Relaxed structures: R-3m Ti5Al2C3(0001) on P63/mmc Ti2AlN(0001)

1 cell of Ti5Al2C3(0001) on 1 of Ti2AlN(0001), with [11-20] along [11-20]; the film is strained by −2.8% and −2.8% in the plane and +1.6% along its normal. The learned potential PET-MAD placed the film on the substrate, for up to three pairs of terminations. DFT then relaxed up to 6 Å on each side of the interface, with the rest of the substrate held and the rest of the film rigid, and the same atoms of each slab alone.

The interface (4 Al, 3 C, 2 N and 9 Ti atoms), relaxed in r2SCAN+rVV10:
18
Lattice="2.9751 0 0 -1.4876 2.5765 0 0 0 40.96" pbc="T T F"
Al 0.001 1.715 6.58
Ti 1.487 0.858 8.808
N 2.974 0.001 9.979
Ti -0.001 1.718 11.14
Al 1.488 0.859 13.347
Ti -0.007 1.712 15.565
N 1.478 2.57 16.721
Ti 1.478 0.852 17.89
Ti 0.031 1.748 20.387
C 0.031 0.03 21.517
Ti 1.517 0.888 22.807
C 0.028 1.747 24.115
Ti 0.029 0.028 25.219
Al 1.516 0.888 27.521
Ti 0.029 0.029 29.789
C 0.03 1.747 30.956
Ti 1.517 0.888 32.138
Al 0.033 0.031 34.394

The strained slab of R-3m Ti5Al2C3(0001) alone (2 Al, 3 C and 5 Ti atoms), relaxed in r2SCAN+rVV10:
10
Lattice="2.9751 0 0 -1.4876 2.5765 0 0 0 28" pbc="T T F"
Ti 0.008 1.739 7.035
C 0.011 0.02 8.109
Ti 1.499 0.879 9.434
C 0.009 1.739 10.733
Ti 0.011 0.02 11.838
Al 1.498 0.879 14.14
Ti 0.011 0.021 16.408
C 0.012 1.738 17.575
Ti 1.499 0.88 18.756
Al 0.015 0.023 21.012

The interface (4 Al, 3 C, 2 N and 9 Ti atoms), relaxed in r2SCAN+rVV10:
18
Lattice="2.9751 0 0 -1.4876 2.5765 0 0 0 40.96" pbc="T T F"
Al 0.001 1.715 6.709
Ti 1.487 0.858 8.936
N 2.974 0.001 10.108
Ti -0.001 1.718 11.269
Al 1.488 0.859 13.475
Ti 0.001 1.717 15.697
N 2.974 0 16.862
Ti 1.483 0.861 18.015
Al -0.004 1.72 20.247
Ti 1.48 0.863 22.532
C 2.969 0.003 23.636
Ti -0.005 1.72 24.936
C 1.483 0.861 26.231
Ti 2.971 0.002 27.346
Al -0.004 1.721 29.648
Ti 2.971 0.001 31.922
C 1.483 0.859 33.087
Ti -0.006 1.716 34.272

The strained slab of R-3m Ti5Al2C3(0001) alone (2 Al, 3 C and 5 Ti atoms), relaxed in r2SCAN+rVV10:
10
Lattice="2.9751 0 0 -1.4876 2.5765 0 0 0 28" pbc="T T F"
Al -0.001 1.718 6.999
Ti 1.481 0.862 9.265
C 2.969 0.004 10.381
Ti -0.005 1.721 11.675
C 1.484 0.861 12.977
Ti 2.972 0.002 14.091
Al -0.003 1.721 16.393
Ti 2.972 0.001 18.667
C 1.484 0.859 19.833
Ti -0.005 1.716 21.017

The interface (4 Al, 3 C, 2 N and 9 Ti atoms), relaxed in r2SCAN+rVV10:
18
Lattice="2.9751 0 0 -1.4876 2.5765 0 0 0 40.96" pbc="T T F"
Al 0.001 1.715 6.718
Ti 1.487 0.858 8.946
N 2.974 0.001 10.117
Ti -0.001 1.718 11.278
Al 1.488 0.859 13.485
Ti 0.002 1.714 15.704
N 1.488 2.574 16.868
Ti 1.485 0.858 18.022
Al -0.003 1.716 20.252
Ti 1.481 0.858 22.521
C 1.483 2.575 23.691
Ti -0.004 1.715 24.855
Al 1.476 0.86 27.152
Ti -0.011 1.72 29.453
C 2.964 0.002 30.566
Ti 1.474 0.86 31.864
C -0.01 1.719 33.197
Ti 2.963 0 34.302

The strained slab of R-3m Ti5Al2C3(0001) alone (2 Al, 3 C and 5 Ti atoms), relaxed in r2SCAN+rVV10:
10
Lattice="2.9751 0 0 -1.4876 2.5765 0 0 0 28" pbc="T T F"
Al 0.004 1.708 6.981
Ti 1.486 0.853 9.231
C 1.486 2.57 10.41
Ti 0 1.711 11.568
Al 1.482 0.855 13.862
Ti -0.005 1.715 16.163
C 1.483 2.574 17.275
Ti 1.481 0.855 18.574
C -0.005 1.714 19.907
Ti 1.481 2.572 21.012
